Relaxed surfaces of Ba3Te2Sc2O12 (P-4m2)

Miller indices refer to the conventional cell with roughly a = 5.7 Å, c = 8.1 Å. A slab's termination, or an adsorbate's site, needn't be the most stable one. Unless it was free, the lattice is the bulk crystal's, which may come from another functional.

A (001) slab (12 Ba, 48 O, 8 Sc and 8 Te atoms), relaxed in r2SCAN with the first 32 atoms held:
76
Lattice="8.0861 0 0 0 8.0861 0 0 0 32.1201" pbc="T T F"
O 6.065 2.022 12.187
O 2.022 6.065 12.187
O 6.025 0.087 14.087
O 4.13 1.982 14.087
O 7.999 2.061 14.087
O 6.104 3.956 14.087
O 1.982 4.13 14.087
O 0.087 6.025 14.087
O 3.956 6.104 14.087
O 2.061 7.999 14.087
Te 6.065 2.022 14.153
Te 2.022 6.065 14.153
Sc 2.022 2.022 14.25
Sc 6.065 6.065 14.25
O 6.065 2.022 16.06
O 2.022 6.065 16.06
Ba 4.043 0 16.171
Ba 0 4.043 16.171
O 2.022 2.022 16.282
O 6.065 6.065 16.282
Sc 6.065 2.022 18.091
Sc 2.022 6.065 18.091
Te 2.022 2.022 18.189
Te 6.065 6.065 18.189
O 2.061 0.087 18.255
O 3.956 1.982 18.255
O 0.087 2.061 18.255
O 1.982 3.956 18.255
O 6.104 4.13 18.255
O 7.999 6.025 18.255
O 4.13 6.104 18.255
O 6.025 7.999 18.255
Ba 0.272 4.315 7.885
Ba 3.771 7.814 7.885
O 2.022 6.065 7.986
O 2.022 2.022 8.081
O 6.065 6.065 8.081
Te 2.022 2.022 9.943
Sc 2.022 6.065 9.905
Te 6.065 6.065 9.943
O 3.997 1.984 10.026
O 0.046 2.059 10.026
O 6.102 4.089 10.026
O 6.027 8.04 10.026
O 2.084 0.088 10.081
O 1.959 3.956 10.081
O 7.999 6.002 10.081
O 4.131 6.127 10.081
Sc 6.065 2.022 10.173
O 2.022 2.022 11.94
O 6.065 6.065 11.94
Ba 0.021 4.064 12.055
Ba 4.013 4.073 12.055
Ba 0.03 8.056 12.055
Ba 4.022 8.065 12.055
O 2.022 2.022 20.176
O 6.065 6.065 20.176
Ba 4.094 0.051 20.305
Ba 8.033 0.053 20.252
O 6.065 2.022 20.345
Ba 4.096 3.99 20.252
Ba 8.035 3.992 20.305
O 2.022 6.065 20.28
O 6.07 0.021 22.167
O 4.064 2.027 22.167
O 8.065 2.016 22.167
O 6.06 4.022 22.167
Te 2.022 6.065 22.155
Sc 2.022 2.022 22.273
O 2.023 4.174 22.306
O 0.131 6.066 22.306
O 3.912 6.063 22.306
Sc 6.065 6.065 22.273
O 2.02 7.955 22.306
Te 6.065 2.022 22.438
O 6.065 2.022 24.219

A (001) slab (12 Ba, 48 O, 8 Sc and 8 Te atoms), relaxed in r2SCAN:
76
Lattice="8.0861 0 0 0 8.0861 0 0 0 32.1201" pbc="T T F"
Ba 4.043 0 7.962
O 2.167 1.876 8.01
O 5.919 6.21 8.01
Te 2.021 2.022 9.829
Te 6.065 6.064 9.829
O 2.086 0.012 9.963
O 0.084 2.007 10.018
O 4.031 1.957 9.963
O 2.036 3.96 10.018
O 6.05 4.127 10.018
O 4.055 6.129 9.963
O 8.003 6.079 10.018
O 6 8.074 9.963
Sc 6.123 2.08 10.074
Sc 1.963 6.007 10.074
Ba 4.043 0 11.949
O 2.051 1.992 11.852
Ba 0 4.043 11.94
O 6.035 6.094 11.852
Ba 0 0 11.961
Ba 4.043 4.043 11.961
O 6.076 2.033 12.098
O 2.01 6.053 12.098
O 6.03 0.099 13.979
O 4.142 1.986 13.979
O 7.998 2.066 13.976
O 6.109 3.955 13.976
O 1.977 4.131 13.976
O 0.088 6.02 13.976
O 3.944 6.1 13.979
O 2.057 7.987 13.979
Sc 2.025 2.018 14.091
Te 6.069 2.026 14.081
Te 2.017 6.06 14.081
Sc 6.061 6.068 14.091
O 6.071 2.028 15.978
O 2.015 6.058 15.978
Ba 4.043 0 16.059
O 2.028 2.015 16.142
Ba 0 4.043 16.061
O 6.058 6.071 16.142
Te 2.026 2.017 18.039
Sc 6.068 2.025 18.029
Sc 2.018 6.061 18.029
Te 6.06 6.069 18.039
O 2.066 0.088 18.144
O 3.955 1.977 18.144
O 0.099 2.057 18.141
O 1.986 3.944 18.141
O 6.1 4.142 18.141
O 7.987 6.03 18.141
O 4.131 6.109 18.144
O 6.02 7.998 18.144
O 2.033 2.01 20.022
O 6.053 6.076 20.022
Ba 0 0 20.159
Ba 4.043 0 20.18
Ba 0 4.043 20.171
Ba 4.043 4.043 20.159
O 6.094 2.051 20.269
O 1.992 6.035 20.269
Sc 2.08 1.963 22.046
Sc 6.007 6.123 22.046
O 6.079 0.084 22.103
O 4.127 2.036 22.103
O 3.96 6.05 22.103
O 2.007 8.003 22.103
O 8.074 2.086 22.157
O 6.129 4.031 22.157
O 1.957 4.055 22.157
O 0.012 6 22.157
Te 6.064 2.021 22.292
Te 2.022 6.065 22.292
O 6.21 2.167 24.11
O 1.876 5.919 24.11
Ba 0 4.043 24.158

A (001) slab (6 Ba, 24 O, 4 Sc and 4 Te atoms), relaxed in r2SCAN with the first 18 atoms held:
38
Lattice="5.7177 0 0 0 5.7177 0 0 0 30.2199" pbc="T T F"
O 2.859 0 11.965
Ba 2.859 2.859 12.076
O 0 2.859 12.187
Sc 2.859 0 13.996
Te 0 2.859 14.094
O 1.396 1.519 14.16
O 4.322 1.519 14.16
O 1.396 4.199 14.16
O 4.322 4.199 14.16
O 0 2.859 16.06
Ba 0 0 16.156
Ba 2.859 2.859 16.156
O 2.859 0 16.252
Te 2.859 0 18.218
O 1.519 1.396 18.152
O 4.199 1.396 18.152
O 1.519 4.322 18.152
O 4.199 4.322 18.152
O 0 2.859 8.024
Ba 2.859 2.859 8.042
Ba 0 0 8.146
O 2.859 0 8.094
O 1.529 1.392 9.972
O 4.189 1.392 9.972
O 1.529 4.326 9.972
O 4.189 4.326 9.972
Te 2.859 0 10.063
Sc 0 2.859 10.073
Sc 0 2.859 18.273
O 2.859 0 20.15
O 0 2.859 20.272
Ba 2.859 2.859 20.303
Te 0 2.859 22.139
Sc 2.859 0 22.155
O 1.376 1.544 22.339
O 4.342 1.544 22.339
O 1.376 4.174 22.339
O 4.342 4.174 22.339

A (110) slab (9 Ba, 36 O, 6 Sc and 6 Te atoms), relaxed in r2SCAN with the first 19 atoms held:
57
Lattice="8.0861 0 0 0 8.1601 0 0 0 26.0338" pbc="T T F"
O 6.025 2.084 11.943
O 2.061 6.076 11.943
Ba 4.043 0 12.03
Ba 0 4.08 12.03
Ba 4.043 4.08 12.03
O 2.061 2.084 12.116
O 6.025 6.076 12.116
O 3.956 2.084 14.012
O 4.13 6.076 14.012
O 2.022 0.111 14.051
Sc 6.065 1.92 14.051
Te 2.022 2.018 14.051
O 0.087 2.084 14.091
O 2.022 3.984 14.051
O 6.065 4.176 14.051
Te 6.065 6.142 14.051
O 7.999 6.076 14.091
Sc 2.022 6.24 14.051
O 6.065 8.049 14.051
Ba 0 0 8.01
O 1.828 2.21 7.953
Ba 0 4.08 7.987
Ba 4.043 4.08 7.999
O 6.258 5.95 7.953
O 6.135 2.153 8.074
O 1.951 6.007 8.074
Sc 2.017 1.952 9.883
Sc 6.069 6.208 9.883
O 6.081 0.121 9.973
Te 6.067 2.029 9.971
O 4.131 2.104 10.035
O 7.99 2.112 10.011
O 0.096 6.048 10.011
Te 2.019 6.131 9.971
O 3.955 6.056 10.035
O 2.005 8.039 9.973
O 6.045 3.994 10.054
O 2.041 4.166 10.054
Ba 0 0 16.053
O 1.998 2.071 16.052
Ba 0 4.08 16.112
Ba 4.043 4.08 16.053
O 6.088 6.089 16.052
O 6.088 2.055 16.159
O 1.998 6.105 16.159
Sc 2.118 1.927 18.029
Te 6.057 2.029 18.029
Te 2.029 6.131 18.029
Sc 5.968 6.233 18.029
O 7.999 2.031 18.119
O 6.066 3.968 18.109
O 2.02 4.192 18.109
O 0.087 6.129 18.119
O 6.108 0.116 18.218
O 4.15 2.078 18.236
O 3.936 6.082 18.236
O 1.979 8.044 18.218

A (111) slab (18 Ba, 72 O, 12 Sc and 12 Te atoms), relaxed in r2SCAN with the first 44 atoms held:
114
Lattice="9.9639 0 0 3.4017 14.781 0 0 0 26.6683" pbc="T T F"
Ba 5.042 2.239 11.523
O 9.946 2.204 11.48
O 6.665 9.594 11.48
Ba 11.725 9.629 11.523
O 8.462 5.969 11.565
O 5.181 13.359 11.565
O 2.566 1.045 12.374
O 7.589 1.2 12.37
O 10.787 4.884 12.444
Te 10.072 6.683 12.438
O 9.249 8.435 12.374
O 4.307 8.591 12.37
O 7.506 12.275 12.444
Te 6.791 14.074 12.438
Sc 1.829 3.024 12.482
O 5.91 4.792 12.526
Sc 8.512 10.414 12.482
O 12.592 12.183 12.526
Ba 0.06 0.027 13.334
Ba 8.384 3.722 13.334
Ba 6.743 7.417 13.334
O 11.634 7.377 13.285
Ba 5.103 11.113 13.334
O 8.353 14.767 13.285
O 3.492 3.762 13.383
O 10.175 11.153 13.383
O 9.249 6.275 14.143
O 5.968 13.665 14.143
Sc 6.615 0.725 14.187
O 5.91 2.719 14.224
Te 5.055 4.456 14.23
Sc 3.334 8.116 14.187
O 2.629 10.109 14.224
Te 11.737 11.846 14.23
O 0.823 2.621 14.298
O 4.307 6.241 14.295
O 7.506 10.011 14.298
O 10.99 13.632 14.295
Ba 1.761 5.205 15.146
O 6.665 5.171 15.103
O 3.384 12.561 15.103
Ba 8.444 12.596 15.146
O 8.462 1.545 15.188
O 5.181 8.936 15.188
O 2.007 2.989 7.796
O 8.616 10.504 7.801
Ba 12.007 14.077 7.969
O 9.405 12.962 8.485
O 2.543 5.434 8.684
O 4.154 1.771 8.815
O 10.807 9.269 8.812
O 4.247 13.173 8.841
O 9.173 1.709 8.921
Te 3.334 3.657 8.871
O 7.808 5.658 8.917
Te 10.01 11.054 8.858
O 5.859 9.279 8.96
Sc 5.211 0.001 9.099
Sc 2.019 7.333 9.113
O 11.682 11.797 9.282
O 4.988 4.275 9.378
Ba 8.205 8.079 9.412
Ba 6.523 11.686 9.384
Ba 9.841 4.351 9.459
Ba 1.653 0.76 9.63
O 6.812 0.731 9.745
O 3.452 8.231 9.856
Sc 6.662 5.245 10.364
O 2.586 3.274 10.544
O 9.249 10.823 10.533
Sc 3.462 12.564 10.545
Te 8.364 1.486 10.628
O 7.562 3.219 10.636
O 10.787 7.007 10.62
Te 5.093 8.859 10.612
O 7.488 14.36 10.63
O 5.91 7.144 10.654
O 4.285 10.674 10.684
O 12.544 14.499 10.658
O 0.883 0.473 16.008
Te 10.065 2.236 16.041
O 9.306 3.991 16.036
O 4.355 4.1 16.04
O 7.504 7.858 16.015
O 5.98 11.428 15.98
O 11.034 11.56 16.045
O 5.816 0.401 16.115
Te 6.772 9.612 16.055
Sc 5.116 13.295 16.125
O 2.672 7.756 16.154
Sc 8.422 6.036 16.304
O 8.348 10.401 16.802
O 1.695 2.88 16.938
Ba 11.804 14.112 17.036
Ba 6.969 3.082 17.2
O 10.256 6.631 17.279
Ba 5.282 6.794 17.27
Ba 3.688 10.421 17.28
O 6.866 14.066 17.391
Sc 3.315 3.603 17.574
Sc 9.968 10.847 17.554
O 9.346 1.782 17.745
O 5.954 9.33 17.711
Te 5.129 0.04 17.809
O 7.35 5.45 17.751
Te 1.87 7.42 17.801
O 9.329 13.018 17.846
O 4.132 13.137 17.826
O 2.699 5.565 17.871
O 11.034 9.219 17.974
O 4.142 1.751 18.182
Ba 1.552 0.593 18.696
O 6.52 0.673 18.824
O 3.199 7.985 18.929

A (103) slab (15 Ba, 60 O, 10 Sc and 10 Te atoms), relaxed in r2SCAN with the first 36 atoms held:
95
Lattice="5.7177 0 0 0 18.9952 0 0 0 28.0421" pbc="T T F"
O 2.859 5.217 12.092
O 0 14.708 12.079
O 1.519 0.498 12.233
O 4.199 0.498 12.233
Ba 0 5.258 12.179
O 1.396 9.907 12.177
O 4.322 9.907 12.177
Ba 2.859 14.756 12.179
Te 0 8.725 12.813
Te 2.859 18.204 12.773
O 1.396 7.487 13.329
O 4.322 7.487 13.329
Ba 2.859 2.677 13.407
O 1.519 16.972 13.432
O 4.199 16.972 13.432
O 0 2.718 13.493
O 2.859 12.222 13.507
Sc 0 15.581 13.913
Sc 2.859 6.186 14.129
O 2.859 0.054 14.549
O 0 9.545 14.535
Ba 0 0.095 14.635
O 1.396 4.744 14.634
O 4.322 4.744 14.634
Ba 2.859 9.593 14.635
O 1.519 14.33 14.689
O 4.199 14.33 14.689
Te 2.859 13.041 15.23
Te 0 3.562 15.269
O 1.396 2.324 15.785
O 4.322 2.324 15.785
O 1.519 11.809 15.889
O 4.199 11.809 15.889
O 0 16.55 15.95
Ba 2.859 16.509 15.863
O 2.859 7.058 15.963
Te 0 18.808 7.974
O 0.75 8.353 8.238
O 4.967 8.353 8.238
O 1.498 17.81 8.374
O 4.22 17.81 8.374
Ba 2.859 12.833 8.561
O 0 13.001 8.623
O 2.859 3.398 8.739
Sc 0 6.781 9.211
Sc 2.859 16.489 9.343
O 0 0.898 9.517
Ba 2.859 1.053 9.692
Ba 0 10.45 9.689
O 1.442 15.102 9.681
O 4.275 15.102 9.681
O 1.514 5.644 9.826
O 4.204 5.644 9.826
O 2.859 10.599 9.759
Te 2.859 4.371 10.295
Te 0 13.925 10.289
Ba 2.859 8.029 10.704
O 1.417 12.751 10.88
O 4.301 12.751 10.88
O 0 7.856 11.031
O 1.499 3.117 11.064
O 4.219 3.117 11.064
O 2.859 17.408 11.063
Sc 0 1.82 11.474
Sc 2.859 11.354 11.589
Sc 0 10.399 16.395
Sc 2.859 1.02 16.472
O 0 4.348 16.996
Ba 2.859 4.543 17.023
O 2.859 13.892 17.031
O 1.513 9.12 17.129
O 4.204 9.12 17.129
O 1.44 18.585 17.1
O 4.278 18.585 17.1
Ba 0 13.672 17.16
Te 2.859 7.888 17.717
Te 0 17.423 17.742
O 1.476 6.651 18.345
O 4.242 6.651 18.345
O 0 11.201 18.262
O 1.391 16.182 18.325
O 4.327 16.182 18.325
Ba 2.859 11.309 18.425
O 2.859 1.86 18.545
Sc 0 5.347 18.67
Sc 2.859 14.844 18.775
O 2.859 8.77 19.41
Ba 0 8.93 19.376
O 0 18.259 19.414
Ba 2.859 18.33 19.457
O 1.457 4.094 19.611
O 4.261 4.094 19.611
O 2.108 13.421 19.92
O 3.61 13.421 19.92
Te 2.859 2.993 20.056

A (211) slab (15 Ba, 60 O, 10 Sc and 10 Te atoms), relaxed in r2SCAN with the first 40 atoms held:
95
Lattice="9.9639 0 0 -3.4017 10.9727 0 0 0 29.2144" pbc="T T F"
Sc 1.573 3.529 12.106
Sc 0.068 8.898 12.177
O 7.456 5.212 12.648
O 5.859 10.724 12.698
O 3.42 2.424 12.78
Ba 8.323 2.471 12.751
O 2.578 5.272 12.755
O 1.731 7.903 12.785
Ba 6.622 7.957 12.751
O 0.773 10.792 12.8
Te 5.03 1.461 13.368
Te 3.293 6.969 13.355
O 6.592 0.527 13.938
O 5.777 3.167 13.896
O 4.904 6.006 13.943
Ba 1.701 0.473 13.972
O 4.116 8.601 13.994
O -0.906 8.747 14.049
O 0.835 3.149 14.051
Sc 4.854 10.505 14.546
Sc 6.751 4.901 14.617
O 4.175 1.216 15.088
O 2.578 6.727 15.138
O 9.261 1.276 15.195
O 8.414 3.906 15.225
Ba 3.341 3.961 15.192
O 7.456 6.795 15.24
Ba 1.641 9.447 15.192
O 6.701 9.4 15.22
Te 0.012 2.972 15.795
Te -1.653 8.437 15.808
O -0.906 10.144 16.337
O 1.622 2.009 16.383
O 0.835 4.604 16.434
Ba 4.982 7.449 16.412
O -0.091 7.503 16.378
O 5.777 4.75 16.489
O 4.116 10.125 16.491
Sc 1.573 6.508 16.986
Sc 3.469 0.905 17.057
O 1.056 7.9 7.947
O 0.282 10.441 7.964
Te 1.718 9.49 8.666
Ba -1.495 8.504 8.841
O 3.391 8.565 8.94
O 5.978 0.223 8.972
O -1.042 5.794 9.141
O 0.97 0.117 9.285
Sc 6.906 1.696 9.929
Ba 3.181 1.22 10.011
Ba 1.449 6.124 9.957
Sc 4.899 7.786 9.952
O 7.3 3.728 10.326
O 6.466 6.416 10.279
O 0.899 9.211 10.327
O 8.533 0.946 10.449
O 2.597 3.784 10.422
O 5.985 9.249 10.409
Te 8.191 5.442 10.813
Te -3.259 10.961 10.936
O -0.201 4.484 11.427
O -1.043 7.198 11.374
Ba 4.889 4.439 11.491
O 0.887 1.615 11.63
O 5.762 1.747 11.579
O 4.081 7.152 11.602
O -1.715 9.985 11.615
Ba -1.644 5.433 17.516
O -0.683 2.704 17.6
O 4.131 2.816 17.607
O -2.454 8.198 17.586
Ba -3.214 10.963 17.627
O 3.34 5.434 17.659
O 2.664 8.222 17.734
O 1.819 10.929 17.749
Te 4.911 4.425 18.235
Te 3.385 9.952 18.314
O 6.488 3.485 18.782
O 5.695 6.147 18.78
O 7.681 0.633 18.947
O 2.555 0.857 18.852
O 0.668 6.125 18.865
O 5.089 8.982 18.906
Ba 1.757 3.394 18.973
Sc 8.079 2.568 19.138
Sc 6.663 7.714 19.291
O 4.139 4.189 19.921
O 2.666 9.717 20.027
Ba 4.671 1.041 20.087
O -0.936 4.141 20.069
O -1.827 6.67 20.157
Ba 2.947 7.029 20.281
Te -0.124 5.863 20.578
O 1.335 4.88 21.196
O 0.46 7.381 21.426

A (210) slab (12 Ba, 48 O, 8 Sc and 8 Te atoms), relaxed in r2SCAN with the first 28 atoms held:
76
Lattice="8.1601 0 0 0 12.7852 0 0 0 25.9235" pbc="T T F"
O 6.076 8.3 11.546
O 2.084 1.823 11.651
O 6.076 1.988 11.706
O 2.084 8.246 11.711
Sc 1.92 3.836 12.28
O 4.176 3.836 12.28
Te 6.142 3.836 12.28
O 8.049 3.836 12.28
Ba 4.08 10.228 12.28
O 2.084 12.211 12.85
O 6.076 5.684 12.855
O 2.084 5.848 12.909
O 6.076 12.156 13.014
Ba 0 1.279 13.559
Ba 4.08 1.279 13.559
O 0.111 7.671 13.559
Te 2.018 7.671 13.559
O 3.984 7.671 13.559
Sc 6.24 7.671 13.559
O 6.076 3.186 14.103
O 2.084 9.494 14.208
O 2.084 3.131 14.268
O 6.076 9.659 14.263
Ba 4.08 5.114 14.837
Sc 1.92 11.507 14.837
O 4.176 11.507 14.837
Te 6.142 11.507 14.837
O 8.049 11.507 14.837
O 6.147 9.797 7.995
O 4.311 4.774 8.3
O 0.009 5.15 8.381
Te 1.937 5.214 8.39
Ba 4.185 11.538 8.506
Ba 8.001 11.748 8.534
Sc 6.141 5.297 8.613
O 5.971 0.416 9.039
O 2.071 6.988 9.027
O 2.144 0.553 9.163
O 6.087 7.159 9.159
Ba 4.133 2.465 9.677
O 4.132 9.033 9.735
Te 6.134 9.013 9.704
O 8.093 8.975 9.697
Sc 1.941 8.947 9.912
O 2.095 4.514 10.157
O 2.066 10.937 10.223
O 6.084 10.793 10.419
O 6.109 4.468 10.452
Te 2.022 0.003 10.992
Sc 6.198 0.004 11.004
Ba 4.082 6.42 10.992
O 3.979 12.726 11.015
O 0.115 12.769 10.956
Ba 8.135 6.428 11.063
O 6.078 0.613 15.44
O 2.096 0.744 15.374
O 2.113 7.022 15.355
O 6.07 6.967 15.484
O 0.099 2.504 16.041
Sc 6.263 2.636 16.014
O 4.054 2.466 16.063
Te 2.029 2.538 16.162
Ba 4.006 8.993 16.401
O 2.16 4.324 16.716
O 2.207 10.931 16.709
O 6.025 10.949 16.653
Ba 0.058 9.317 16.818
O 6.078 4.469 16.936
Sc 1.883 6.28 17.227
Te 6.131 6.329 17.234
O 4.211 6.264 17.35
O 8.011 6.27 17.438
Ba 3.883 12.707 17.405
O 2.127 1.77 17.852
O 2.024 8.057 17.955
O 6.108 7.95 18.117
